Relaxed point defects in NaYCa2Te4 (P2/m)

Each is one defect in a periodic cell, named by the atoms that it adds and removes. Nearby atoms may have rearranged, and its site needn't be the most stable one. Unless it was free, the lattice is the bulk crystal's, which may come from another functional.

One Ca vacancy (Ca11Na6Te24Y6, charge -2), relaxed in r2SCAN+rVV10:
47
Lattice="2.5197 8.9146 -7.2338 -7.7175 8.9146 -0.0598 5.1978 8.9146 7.2936" pbc="T T T"
Na 2.524 8.95 -7.187
Te -0.091 13.374 -5.523
Te -3.85 15.589 -5.481
Ca -2.635 17.86 -3.673
Ca 1.26 6.771 -3.622
Ca -2.558 8.945 -3.632
Ca -2.561 13.338 -3.631
Ca 5.082 13.336 -3.611
Ca 1.262 15.51 -3.622
Te -1.349 6.675 -1.814
Te -5.141 8.898 -1.82
Te -1.396 11.145 -1.793
Te -5.141 13.397 -1.821
Te -1.346 15.611 -1.822
Te 6.379 15.593 -1.77
Te 2.585 17.829 -1.754
Te -1.342 20.053 -1.807
Te 2.614 8.906 -1.718
Te 2.609 13.381 -1.721
Na -0.006 8.958 -0.055
Na -0.001 13.338 -0.056
Y -3.86 15.622 -0.053
Na 0.002 4.416 0.047
Y -3.855 6.659 -0.017
Y -3.857 11.141 -0.035
Y 3.819 11.151 -0.032
Y 3.862 15.597 0.024
Na 0.007 17.815 0.002
Na -0.003 22.295 -0.006
Y 3.901 20.044 0.082
Te -6.318 11.138 1.721
Te -2.582 17.842 1.742
Te 1.354 6.692 1.806
Te -2.574 8.885 1.752
Te 1.354 11.142 1.817
Te -2.572 13.384 1.75
Te 5.135 13.365 1.805
Te 1.345 15.6 1.818
Te 5.111 17.815 1.77
Te 1.344 20.055 1.8
Ca 2.601 8.904 3.644
Ca -1.262 11.126 3.611
Ca 2.601 13.378 3.641
Ca -1.257 15.598 3.612
Ca -1.254 20.069 3.614
Te 3.848 11.141 5.466
Te 0.066 13.354 5.481

One Y vacancy (Ca12Na6Te24Y5, charge -3), relaxed in r2SCAN+rVV10:
47
Lattice="2.5197 8.9146 -7.2338 -7.7175 8.9146 -0.0598 5.1978 8.9146 7.2936" pbc="T T T"
Te -0.097 13.376 -5.543
Te -3.839 15.578 -5.488
Te 3.792 11.147 -5.355
Ca -2.609 17.878 -3.718
Ca 1.285 6.705 -3.61
Ca -2.587 8.962 -3.585
Ca 1.261 11.144 -3.62
Ca -2.586 13.324 -3.585
Ca 1.238 15.582 -3.633
Te -1.27 11.143 -1.885
Te -5.158 13.45 -1.858
Te -1.346 6.667 -1.824
Te -1.356 15.624 -1.814
Te -1.34 20.061 -1.801
Te 2.621 8.909 -1.7
Te 2.609 13.385 -1.708
Te 6.342 15.599 -1.745
Te 2.588 17.837 -1.75
Na 0.072 4.411 0.028
Y -3.861 6.797 -0.036
Na -7.627 8.969 -0.03
Na -0.071 8.967 -0.04
Y 3.873 11.124 0.026
Na -0.079 13.326 -0.037
Y -3.854 15.488 -0.032
Y 3.86 15.6 0.026
Na 0 17.813 0.003
Y 3.848 20.077 0.024
Na 0.003 22.301 -0.01
Te -2.589 17.855 1.74
Te 1.348 6.705 1.815
Te -2.558 8.836 1.788
Te 1.37 11.145 1.809
Te -2.562 13.437 1.788
Te 5.132 13.363 1.802
Te 1.379 15.602 1.799
Te 5.112 17.816 1.759
Te 1.343 20.055 1.793
Ca -1.326 11.144 3.504
Ca -5.127 13.327 3.518
Ca 2.604 8.905 3.641
Ca 2.597 13.381 3.644
Ca -1.259 15.6 3.612
Ca -1.191 20.055 3.719
Te 0.047 17.761 5.436
Te 3.834 11.141 5.475
Te 0.071 13.346 5.484

One Y vacancy (Ca12Na6Te24Y5, charge -2, atomic moments summing to 0.6 μB), relaxed in r2SCAN+rVV10:
47
Lattice="2.5197 8.9146 -7.2338 -7.7175 8.9146 -0.0598 5.1978 8.9146 7.2936" pbc="T T T"
Te -0.091 13.366 -5.529
Te -3.842 15.593 -5.492
Te 3.805 11.147 -5.351
Ca -2.58 17.853 -3.697
Ca 1.282 6.692 -3.604
Ca -2.617 8.939 -3.6
Ca 1.261 11.144 -3.621
Ca -2.615 13.349 -3.606
Ca 1.241 15.595 -3.638
Te -1.282 11.142 -1.891
Te -1.349 6.669 -1.825
Te -5.155 13.438 -1.843
Te -1.351 15.609 -1.812
Te -1.34 20.063 -1.804
Te 2.613 8.922 -1.713
Te 2.609 13.375 -1.729
Te 6.347 15.611 -1.739
Te 2.589 17.833 -1.748
Na 0.07 4.42 0.021
Y -3.858 6.791 -0.036
Na -7.638 8.963 -0.037
Na -0.068 8.952 -0.029
Y 3.882 11.126 0.034
Na -0.07 13.329 -0.033
Y -3.857 15.495 -0.033
Y 3.86 15.601 0.026
Na -0.001 17.816 0.001
Y 3.839 20.076 0.017
Na 0.003 22.299 -0.008
Te -2.586 17.848 1.74
Te 1.352 6.702 1.817
Te -2.56 8.847 1.776
Te 1.369 11.146 1.799
Te -2.557 13.429 1.778
Te 5.13 13.368 1.8
Te 1.373 15.59 1.793
Te 5.113 17.826 1.781
Te 1.343 20.053 1.796
Ca -1.317 11.139 3.513
Ca -5.097 13.349 3.532
Ca 2.602 8.911 3.638
Ca 2.598 13.376 3.647
Ca -1.258 15.601 3.613
Ca -1.199 20.061 3.711
Te 0.043 17.772 5.447
Te 3.834 11.142 5.483
Te 0.069 13.352 5.485

One interstitial Te atom (Ca12Na6Te25Y6, charge -2), loosely relaxed in r2SCAN+rVV10:
49
Lattice="2.5197 8.9146 -7.2338 -7.7175 8.9146 -0.0598 5.1978 8.9146 7.2936" pbc="T T T"
Te -0.137 13.3 -5.511
Te -3.899 15.625 -5.489
Ca 1.209 11.186 -3.663
Ca -2.645 13.398 -3.66
Ca -2.514 17.934 -3.748
Ca 1.236 6.709 -3.617
Ca -2.617 8.91 -3.622
Ca 1.236 15.499 -3.629
Te -1.38 15.668 -1.954
Te -1.375 6.662 -1.886
Te 2.56 9.041 -1.875
Te -5.201 13.407 -1.855
Te -5.16 8.933 -1.802
Te -1.378 11.172 -1.814
Te 2.621 13.36 -1.743
Te 6.367 15.547 -1.717
Te 2.645 17.617 -1.577
Te -1.393 20.005 -1.326
Y -3.993 15.766 -0.189
Y -3.933 6.644 -0.077
Na 0.029 8.932 -0.1
Na 0.027 13.396 -0.077
Na -0.088 4.526 -0.046
Y -3.893 11.229 -0.038
Na 7.663 17.806 0.035
Y 3.828 11.124 0.073
Y 3.904 15.478 0.117
Na -0.061 17.666 0.082
Y 3.849 20.021 0.101
Na -0.008 22.312 0.08
Te -2.486 14.031 1.394
Te -2.432 8.416 1.514
Te 1.103 2.273 1.667
Te 1.306 6.712 1.775
Te 1.329 11.117 1.823
Te 5.101 17.794 1.824
Te -2.655 17.887 1.811
Te 1.338 20.025 1.839
Te 5.118 13.36 1.897
Te 1.372 15.567 1.851
Te -3.211 11.28 2.739
Ca -5.086 13.402 3.5
Ca -1.286 15.655 3.62
Ca -1.3 20.041 3.633
Ca 2.595 8.836 3.671
Ca 2.576 13.351 3.668
Ca -0.761 10.915 3.966
Te 3.776 11.113 5.484
Te 0.041 13.342 5.527

One interstitial Ca atom (Ca13Na6Te24Y6, charge +2), relaxed in r2SCAN+rVV10:
49
Lattice="2.5197 8.9146 -7.2338 -7.7175 8.9146 -0.0598 5.1978 8.9146 7.2936" pbc="T T T"
Ca -4.861 17.806 -7.11
Te 0.035 8.897 -5.417
Te 0.051 13.388 -5.429
Te -3.706 15.564 -5.409
Ca -2.479 8.908 -3.593
Ca 1.367 15.625 -3.578
Ca -2.453 17.828 -3.567
Ca 1.369 6.643 -3.531
Ca 1.355 11.134 -3.545
Ca -2.465 13.364 -3.545
Te -1.24 6.684 -1.779
Te -4.987 8.918 -1.774
Te -1.232 11.123 -1.769
Te -5.013 13.351 -1.752
Te -1.227 15.603 -1.763
Te -1.236 20.074 -1.78
Te -1.188 24.402 -1.752
Te 2.696 8.904 -1.711
Te 2.681 13.35 -1.73
Te 2.662 17.85 -1.692
Na 5.358 17.831 -0.947
Y -3.676 6.703 0.017
Na 0.112 8.911 0.037
Y 3.979 11.123 0.031
Y -3.688 11.17 0.009
Na 0.076 13.386 0.003
Y -3.741 15.588 -0.02
Na 0.086 17.851 0.009
Na 0.125 4.496 0.051
Na 0.107 22.236 0.075
Y 3.803 15.395 0.161
Y 3.8 20.267 0.159
Te 1.444 6.64 1.815
Te -2.473 8.931 1.778
Te -6.242 11.154 1.81
Te 1.432 11.215 1.787
Te -2.482 13.381 1.774
Te -2.463 17.835 1.751
Te 5.23 13.348 1.851
Te 1.408 15.619 1.864
Te 1.428 20.061 1.895
Ca 2.621 8.942 3.374
Ca -1.158 11.169 3.639
Ca -5.009 13.368 3.615
Ca -1.176 15.611 3.626
Ca 2.68 13.389 3.676
Ca -1.158 20.061 3.654
Te 4.002 11.261 5.534
Te 0.158 13.43 5.533

One interstitial Y atom (Ca12Na6Te24Y7, charge +3), loosely relaxed in r2SCAN+rVV10:
49
Lattice="2.5197 8.9146 -7.2338 -7.7175 8.9146 -0.0598 5.1978 8.9146 7.2936" pbc="T T T"
Te -3.88 15.74 -5.572
Te -0.087 13.439 -5.498
Ca -2.73 13.546 -3.824
Ca 1.222 6.736 -3.678
Ca -2.698 17.931 -3.709
Ca 1.223 11.183 -3.65
Ca 1.323 15.568 -3.613
Ca -2.577 22.207 -3.532
Te -1.563 11.264 -2.107
Te -1.455 15.765 -1.996
Te -1.421 6.702 -1.866
Te -5.2 13.472 -1.862
Te 2.512 8.979 -1.719
Te 2.546 13.303 -1.665
Te 2.63 17.728 -1.659
Te -1.39 20.001 -1.734
Te -1.29 24.371 -1.716
Y -4.269 11.197 -0.17
Na 0.066 14.164 -0.246
Y -3.897 6.673 -0.072
Y -3.865 15.671 -0.099
Na -0.068 4.472 -0.037
Na 0.187 8.172 -0.009
Y 3.907 11.111 0.067
Y 3.9 15.546 0.095
Na 0.021 17.817 0.07
Y 3.888 20.052 0.067
Na 0.018 22.263 0.082
Y -0.812 11.191 0.601
Te -2.537 9.044 1.664
Te -2.541 13.302 1.674
Te 1.261 2.298 1.82
Te 5.117 13.332 1.832
Te -2.583 17.76 1.755
Te 5.113 17.844 1.814
Te 1.342 20.07 1.793
Te 1.491 6.543 1.936
Te 1.374 15.551 1.887
Te 1.558 10.967 2.118
Ca 2.525 17.796 3.56
Ca -1.285 20.043 3.575
Ca 2.642 13.37 3.74
Ca -1.249 15.567 3.652
Ca 2.735 8.722 3.842
Ca -1.281 11.063 4.061
Te 3.86 11.119 5.513
Te 0.077 13.371 5.537
Te 0.02 17.813 5.455
Na 5.132 8.927 7.258

One interstitial Y atom (Ca12Na6Te24Y7, charge +2, atomic moments summing to 0.6 μB), relaxed in r2SCAN+rVV10:
49
Lattice="2.5197 8.9146 -7.2338 -7.7175 8.9146 -0.0598 5.1978 8.9146 7.2936" pbc="T T T"
Te -3.888 15.721 -5.566
Te -0.095 13.435 -5.507
Ca -2.726 13.529 -3.8
Ca 1.23 6.728 -3.666
Ca 1.258 11.178 -3.684
Ca -2.688 17.929 -3.721
Ca 1.304 15.573 -3.615
Ca -2.573 22.198 -3.558
Te -1.487 11.254 -2.132
Te -1.451 15.755 -1.975
Te -1.408 6.699 -1.86
Te -5.204 13.473 -1.867
Te 2.523 8.967 -1.727
Te 2.552 13.31 -1.678
Te 2.623 17.732 -1.657
Te -1.388 20.001 -1.734
Te -1.305 24.386 -1.724
Y -4.152 11.188 -0.163
Na 0.063 14.125 -0.221
Y -3.888 6.713 -0.06
Y -3.871 15.632 -0.082
Na -0.051 4.472 -0.03
Na 0.187 8.214 0.01
Y 3.883 11.102 0.068
Y 3.895 15.541 0.088
Na 0.012 17.811 0.068
Y 3.88 20.06 0.072
Na 0.011 22.263 0.073
Y -0.915 11.185 0.6
Te -2.533 8.981 1.698
Te -2.543 13.352 1.693
Te -2.591 17.776 1.749
Te 1.283 2.296 1.811
Te 5.116 13.328 1.829
Te 5.109 17.829 1.802
Te 1.334 20.065 1.789
Te 1.475 6.551 1.944
Te 1.38 15.564 1.884
Te 1.497 10.987 2.076
Ca -1.252 15.577 3.648
Ca 2.529 17.802 3.579
Ca -1.278 20.046 3.611
Ca 2.627 13.362 3.728
Ca 2.711 8.755 3.819
Ca -1.27 11.073 4.046
Te 0.011 17.801 5.446
Te 3.852 11.127 5.523
Te 0.078 13.38 5.544
Na 5.146 8.939 7.263

Te in place of one Na atom (Ca12Na5Te25Y6, charge +1), relaxed in r2SCAN+rVV10:
48
Lattice="2.5197 8.9146 -7.2338 -7.7175 8.9146 -0.0598 5.1978 8.9146 7.2936" pbc="T T T"
Te -0.113 13.456 -5.473
Te -3.715 15.545 -5.432
Te -0.226 9.198 -5.321
Ca 1.243 6.685 -3.612
Ca -2.719 8.934 -3.559
Ca 1.275 15.653 -3.596
Ca -2.569 17.908 -3.633
Ca 1.291 11.266 -3.543
Ca -2.577 13.227 -3.549
Te -1.395 15.601 -1.874
Te -1.302 6.697 -1.841
Te 2.594 8.937 -1.764
Te -5.149 13.384 -1.789
Te -1.328 20.084 -1.833
Te -5.209 8.89 -1.738
Te -1.34 11.105 -1.746
Te 2.653 13.463 -1.707
Te 2.655 17.85 -1.72
Y -3.727 6.741 -0.111
Na -0.017 4.439 0.027
Na 0.045 8.907 0.027
Y -3.909 11.126 -0.023
Y 3.868 11.164 0.002
Na 0 13.42 -0.038
Y -3.867 15.615 -0.037
Na 0.025 17.832 -0.048
Y 3.827 20.173 -0.016
Na 0.013 22.153 -0.003
Y 4.006 15.644 0.094
Te 7.103 16.742 0.374
Te -2.57 8.945 1.736
Te -6.44 11.053 1.693
Te -2.596 13.384 1.717
Te -2.571 17.862 1.69
Te 1.375 6.694 1.846
Te 1.346 11.21 1.754
Te 5.167 13.348 1.804
Te 1.459 15.622 1.76
Te 1.332 20.049 1.825
Ca -5.202 13.212 3.455
Ca -1.125 15.643 3.454
Ca 2.585 9.047 3.568
Ca -1.235 11.17 3.595
Ca 2.623 13.361 3.638
Ca -1.29 20.037 3.671
Te -3.844 15.533 5.086
Te 3.823 11.142 5.52
Te 0.05 13.465 5.465

Te in place of one Na atom (Ca12Na5Te25Y6, charge +3), relaxed in r2SCAN+rVV10:
48
Lattice="2.5197 8.9146 -7.2338 -7.7175 8.9146 -0.0598 5.1978 8.9146 7.2936" pbc="T T T"
Te -3.924 15.67 -5.578
Te -0.087 13.362 -5.481
Ca -2.596 8.916 -3.649
Ca -2.575 13.333 -3.586
Ca 1.257 15.616 -3.611
Ca -2.571 17.813 -3.598
Ca 1.242 6.649 -3.544
Ca 1.237 11.171 -3.535
Te -1.363 6.69 -1.829
Te -1.35 11.092 -1.799
Te -5.128 13.346 -1.79
Te -1.36 15.576 -1.822
Te -1.364 20.09 -1.849
Te -5.23 8.91 -1.741
Te 2.582 8.916 -1.741
Te 2.617 13.385 -1.745
Te 6.447 15.697 -1.679
Te 2.614 17.838 -1.726
Te -7.714 8.915 -0.06
Na -0.027 17.852 -0.058
Na 0.006 4.533 0.023
Y -3.777 6.647 -0.031
Y 3.866 11.135 0.036
Y -3.78 11.165 -0.033
Na 0.002 13.373 -0.001
Y -3.86 15.612 -0.038
Y 3.79 15.581 0.03
Y 3.784 20.1 0.029
Na 0.001 22.215 -0.029
Na 0.036 8.894 0.056
Te -2.605 8.909 1.724
Te -6.44 11.049 1.674
Te -2.611 13.362 1.743
Te -2.574 17.831 1.738
Te 5.238 17.837 1.74
Te 1.371 6.655 1.847
Te 1.366 11.171 1.82
Te 5.135 13.4 1.786
Te 1.359 15.655 1.794
Te 1.37 20.057 1.826
Ca -1.229 15.576 3.532
Ca -1.235 20.098 3.54
Ca 2.579 8.933 3.594
Ca -1.25 11.13 3.609
Ca -5.114 13.375 3.588
Ca 2.583 13.412 3.583
Te 0.095 13.385 5.479
Te 3.931 11.076 5.575

Te in place of one Na atom (Ca12Na5Te25Y6, charge -1), relaxed in r2SCAN+rVV10:
48
Lattice="2.5197 8.9146 -7.2338 -7.7175 8.9146 -0.0598 5.1978 8.9146 7.2936" pbc="T T T"
Te -0.022 13.392 -5.487
Te -3.748 15.509 -5.428
Te -0.244 9.279 -4.825
Ca 1.286 6.745 -3.712
Ca -2.594 17.81 -3.682
Ca -2.552 13.326 -3.639
Ca 1.28 15.633 -3.648
Ca -2.855 8.932 -3.468
Ca 1.368 11.342 -3.456
Te -1.331 20.047 -1.858
Te -1.362 6.708 -1.824
Te -5.12 13.403 -1.821
Te -1.313 15.606 -1.815
Te 2.632 17.828 -1.779
Te -5.323 8.889 -1.68
Te 2.631 8.93 -1.722
Te -1.394 11.178 -1.724
Te 2.655 13.445 -1.701
Na 0.02 4.489 -0.021
Y -3.868 6.651 -0.031
Na 0.002 8.923 -0.036
Y -3.942 11.122 -0.03
Y 3.919 11.139 0.025
Na 0.023 13.386 0.012
Y -3.824 15.6 -0.049
Y 3.91 15.625 0.022
Na 0.045 17.861 -0.04
Y 4.113 19.89 0.042
Na 0.081 22.256 -0.026
Te 6.324 17.188 0.179
Te -2.581 8.928 1.718
Te -6.436 11.08 1.711
Te -2.576 13.35 1.705
Te 5.183 13.372 1.744
Te -2.525 17.827 1.712
Te 1.375 6.718 1.78
Te 1.393 11.143 1.782
Te 1.409 15.648 1.776
Te 1.407 20.039 1.781
Ca -5.184 13.256 3.448
Ca -1.124 15.556 3.546
Ca 2.679 8.94 3.635
Ca -1.223 11.148 3.598
Ca 2.622 13.42 3.586
Ca -1.206 20.076 3.581
Te -3.762 15.378 5.073
Te 3.917 11.309 5.341
Te 0.15 13.299 5.501

Te in place of one Na atom (Ca12Na5Te25Y6, charge +2, atomic moments summing to 0.6 μB), loosely relaxed in r2SCAN+rVV10:
48
Lattice="2.5197 8.9146 -7.2338 -7.7175 8.9146 -0.0598 5.1978 8.9146 7.2936" pbc="T T T"
Te -3.905 15.682 -5.595
Te -0.09 13.376 -5.488
Ca 1.238 6.676 -3.586
Ca -2.595 8.915 -3.648
Ca 1.227 11.152 -3.576
Ca -2.58 13.348 -3.603
Ca 1.256 15.611 -3.61
Ca -2.574 17.818 -3.619
Te -5.03 8.913 -1.851
Te -1.325 6.658 -1.828
Te -1.323 11.132 -1.802
Te -5.123 13.364 -1.798
Te -1.361 15.589 -1.823
Te -1.363 20.085 -1.848
Te 2.589 8.918 -1.746
Te 2.618 13.382 -1.748
Te 6.432 15.697 -1.663
Te 2.598 17.834 -1.729
Y -3.767 6.674 -0.078
Te -7.714 8.917 -0.061
Y -3.773 11.143 -0.074
Na 0.012 4.517 0.022
Na 0.029 8.898 0.035
Y 3.864 11.139 0.033
Na 0.002 13.373 -0.001
Y -3.857 15.608 -0.036
Na -0.021 17.849 -0.038
Na -0.001 22.228 -0.025
Y 3.78 15.603 0.072
Y 3.773 20.072 0.074
Te -2.592 8.912 1.725
Te -6.427 11.049 1.66
Te -2.612 13.366 1.746
Te -2.581 17.83 1.742
Te 1.371 6.661 1.847
Te 1.368 11.157 1.821
Te 5.133 13.381 1.795
Te 1.329 15.613 1.798
Te 5.037 17.834 1.849
Te 1.332 20.087 1.827
Ca 2.582 8.929 3.616
Ca -1.249 11.136 3.607
Ca -5.115 13.374 3.587
Ca 2.589 13.398 3.6
Ca -1.22 15.596 3.574
Ca -1.23 20.07 3.585
Te 0.099 13.37 5.484
Te 3.911 11.065 5.591

Te in place of one Ca atom (Ca11Na6Te25Y6, charge -2), relaxed in r2SCAN+rVV10:
48
Lattice="2.5197 8.9146 -7.2338 -7.7175 8.9146 -0.0598 5.1978 8.9146 7.2936" pbc="T T T"
Te -0.084 13.606 -5.523
Te -3.826 15.642 -5.473
Te 0.068 10.191 -4.068
Ca 1.237 6.913 -3.629
Ca -2.584 8.953 -3.62
Ca 5.074 13.327 -3.625
Ca -2.559 13.432 -3.618
Ca 1.27 15.618 -3.608
Ca -2.606 17.887 -3.642
Te -5.071 8.966 -1.873
Te -1.336 6.732 -1.82
Te 2.512 13.217 -1.842
Te -5.143 13.462 -1.813
Te 6.358 15.515 -1.829
Te -1.325 15.662 -1.78
Te -1.328 20.081 -1.789
Te 2.596 17.853 -1.709
Te 2.688 8.878 -1.625
Te -1.405 11.353 -1.597
Na -7.387 9.062 -0.152
Y 3.677 15.373 -0.141
Y -3.864 6.727 -0.045
Na 0.018 8.989 -0.021
Y 3.852 11.127 0.012
Y -3.909 11.203 0.013
Y -3.821 15.619 0.01
Na 0.017 17.872 0.021
Na 0.025 22.318 0.022
Na 0.014 4.483 0.064
Na 0.049 13.446 0.05
Y 4.066 19.996 0.352
Te 5.498 17.357 1.051
Te -2.578 8.966 1.746
Te -6.336 11.165 1.739
Te 1.366 6.73 1.833
Te -2.553 13.394 1.795
Te 5.123 13.357 1.787
Te 1.375 15.625 1.838
Te -2.547 17.849 1.807
Te 1.372 20.09 1.84
Te 1.38 11.16 1.858
Ca -1.259 20.135 3.618
Ca 2.619 8.934 3.698
Ca -1.231 11.152 3.663
Ca 2.624 13.385 3.682
Ca -1.243 15.577 3.663
Te 3.885 11.198 5.508
Te 0.119 13.348 5.552

Te in place of one Ca atom (Ca11Na6Te25Y6, charge -1, atomic moments summing to 0.6 μB), relaxed in r2SCAN+rVV10:
48
Lattice="2.5197 8.9146 -7.2338 -7.7175 8.9146 -0.0598 5.1978 8.9146 7.2936" pbc="T T T"
Te -0.058 13.669 -5.575
Te -3.818 15.637 -5.508
Te 0.094 10.581 -4.027
Ca -2.55 13.438 -3.665
Ca 1.332 6.719 -3.599
Ca 5.101 13.336 -3.6
Ca 1.294 15.633 -3.6
Ca -2.596 17.864 -3.645
Te -1.308 6.755 -1.863
Te -5.071 8.975 -1.894
Te 2.533 13.241 -1.826
Te -5.109 13.404 -1.805
Te -1.315 15.63 -1.795
Te 6.352 15.571 -1.751
Te -1.328 20.067 -1.796
Te 2.662 8.859 -1.679
Te 2.61 17.865 -1.688
Te -1.383 11.307 -1.616
Y -3.857 6.768 -0.098
Na -7.496 9.002 -0.141
Y 3.691 15.392 -0.115
Na 0.041 4.495 0.043
Na 0.067 8.932 0.011
Y 3.843 11.102 -0.007
Y -3.819 15.618 -0.004
Na 0.007 17.857 0.011
Na 0.016 22.301 0.007
Y -3.978 11.165 0.053
Na 0.08 13.436 0.051
Y 4.007 20.065 0.303
Te 5.362 17.413 1.369
Te -2.567 8.969 1.722
Te 1.39 6.711 1.843
Te -6.367 11.154 1.758
Te 1.38 11.151 1.849
Te 5.123 13.341 1.78
Te -2.551 13.364 1.755
Te 1.355 15.607 1.837
Te -2.558 17.836 1.791
Te 1.359 20.088 1.835
Ca 2.651 17.844 3.583
Ca -1.281 20.107 3.611
Ca 2.616 8.936 3.696
Ca -1.227 11.146 3.656
Ca 2.629 13.372 3.679
Ca -1.263 15.578 3.654
Te 3.875 11.176 5.541
Te 0.114 13.359 5.537

Te in place of one Y atom (Ca12Na6Te25Y5, charge -1), relaxed in r2SCAN+rVV10:
48
Lattice="2.5197 8.9146 -7.2338 -7.7175 8.9146 -0.0598 5.1978 8.9146 7.2936" pbc="T T T"
Te -0.024 13.313 -5.49
Te -3.786 15.6 -5.482
Te 3.791 11.109 -5.267
Ca 1.239 6.812 -3.735
Ca -2.552 8.936 -3.638
Ca -2.516 13.358 -3.591
Ca 1.304 15.595 -3.626
Ca -2.461 17.765 -3.624
Ca 1.098 11.116 -3.521
Te -5.093 13.765 -1.89
Te -1.3 6.681 -1.848
Te 2.669 8.943 -1.773
Te -1.376 11.12 -1.83
Te 2.621 13.352 -1.765
Te -1.259 15.598 -1.755
Te -1.307 20.068 -1.812
Te 6.361 15.603 -1.733
Te 2.596 17.84 -1.741
Te -5.097 11.152 -0.544
Na -0.001 4.533 -0.027
Na -0.013 8.96 -0.042
Y 3.901 11.15 0.009
Na -0.044 13.277 -0.02
Y 3.837 15.591 0.019
Na 0.034 17.857 0.029
Y 3.8 20.078 0.019
Na 0.038 22.296 0.009
Y -3.725 6.664 0.052
Y -3.725 15.641 0.065
Te -2.595 13.374 1.72
Te 5.111 17.85 1.729
Te 1.408 6.696 1.805
Te -2.515 8.823 1.771
Te 1.405 11.139 1.795
Te 5.153 13.381 1.796
Te 1.369 15.591 1.798
Te -2.54 17.913 1.793
Te 1.332 20.083 1.863
Ca -1.282 11.133 3.501
Ca -1.317 15.479 3.533
Ca -5.038 13.406 3.586
Ca 2.613 13.378 3.639
Ca 2.611 8.926 3.656
Ca -1.256 20.111 3.759
Te 0.103 17.476 5.399
Te 3.823 11.153 5.514
Te 0.092 13.353 5.487
Na -2.529 17.761 7.193

Te in place of one Y atom (Ca12Na6Te25Y5, charge -3), loosely relaxed in r2SCAN+rVV10:
48
Lattice="2.5197 8.9146 -7.2338 -7.7175 8.9146 -0.0598 5.1978 8.9146 7.2936" pbc="T T T"
Te -0.128 13.44 -5.56
Te -3.86 15.626 -5.473
Ca 1.255 6.738 -3.625
Ca 1.136 11.13 -3.557
Ca -2.606 13.34 -3.613
Ca -2.473 17.735 -3.587
Ca 1.357 15.384 -3.487
Te -1.417 6.786 -1.887
Te -1.359 11.135 -1.868
Te -5.171 13.495 -1.87
Te 2.684 8.937 -1.766
Te -1.286 15.544 -1.773
Te 6.335 15.573 -1.794
Te -1.318 20.056 -1.806
Te 2.686 13.306 -1.701
Te 2.613 17.849 -1.749
Na -0.061 4.695 -0.167
Na 0.108 8.998 -0.188
Y -3.899 7.119 0.033
Na -0.027 13.259 -0.044
Y -3.839 15.505 -0.032
Y 3.881 15.627 0.009
Na 0.024 17.822 -0.008
Y 3.853 20.14 -0.011
Na 0.018 22.341 -0.039
Y 3.917 11.116 0.055
Te -4.27 10.284 1.215
Te 0.873 2.509 1.667
Te -2.496 13.521 1.745
Te 1.384 15.599 1.733
Te 5.11 17.846 1.734
Te -2.573 17.861 1.723
Te 1.327 20.11 1.742
Te 1.429 6.689 1.819
Te 1.4 11.156 1.798
Te 5.143 13.401 1.791
Te -1.976 8.574 1.863
Ca -5.074 13.258 3.445
Ca -1.341 11.178 3.472
Ca 2.617 8.919 3.633
Ca 2.583 13.426 3.625
Ca -1.25 15.582 3.571
Ca 2.558 17.913 3.606
Ca -1.213 20.124 3.667
Te -0.047 17.775 5.24
Te 3.82 11.188 5.424
Te 0.085 13.418 5.487
Na -2.474 17.852 7.165

Te in place of one Y atom (Ca12Na6Te25Y5, charge -2, atomic moments summing to 0.6 μB), loosely relaxed in r2SCAN+rVV10:
48
Lattice="2.5197 8.9146 -7.2338 -7.7175 8.9146 -0.0598 5.1978 8.9146 7.2936" pbc="T T T"
Te -0.092 13.43 -5.527
Te -3.858 15.616 -5.482
Te 3.568 11.305 -5.427
Ca -2.534 17.813 -3.69
Ca 1.26 6.722 -3.609
Ca -2.61 13.348 -3.605
Ca 1.118 11.118 -3.538
Ca 1.308 15.424 -3.458
Te -1.371 11.142 -1.86
Te -5.176 13.471 -1.856
Te -1.32 20.064 -1.87
Te -1.392 6.782 -1.84
Te 2.678 8.934 -1.765
Te -1.341 15.605 -1.803
Te 6.346 15.606 -1.77
Te 2.651 13.317 -1.701
Te 2.617 17.859 -1.735
Na 0.105 9.034 -0.177
Na -0.025 4.621 -0.102
Y -3.901 7.015 0.01
Y 3.92 11.117 0.039
Na -0.064 13.294 -0.04
Y -3.866 15.505 -0.035
Y 3.872 15.625 0.024
Na 0.01 17.842 -0.021
Y 3.869 20.132 0.015
Na 0.021 22.326 -0.047
Te -4.21 10.161 0.809
Te -2.575 13.423 1.735
Te 1.377 15.599 1.739
Te -2.586 17.849 1.71
Te 1.341 20.105 1.746
Te 1.357 6.721 1.831
Te 1.42 11.181 1.806
Te 5.154 13.396 1.776
Te 5.122 17.842 1.752
Te -2.027 8.702 1.899
Ca -5.083 13.385 3.534
Ca -1.291 15.533 3.514
Ca 2.622 8.941 3.643
Ca -1.221 11.25 3.572
Ca 2.619 13.436 3.64
Ca 2.574 17.898 3.613
Ca -1.214 20.125 3.645
Te -0.076 17.721 5.19
Te 3.85 11.191 5.466
Te 0.114 13.441 5.507
Na -2.504 17.827 7.164
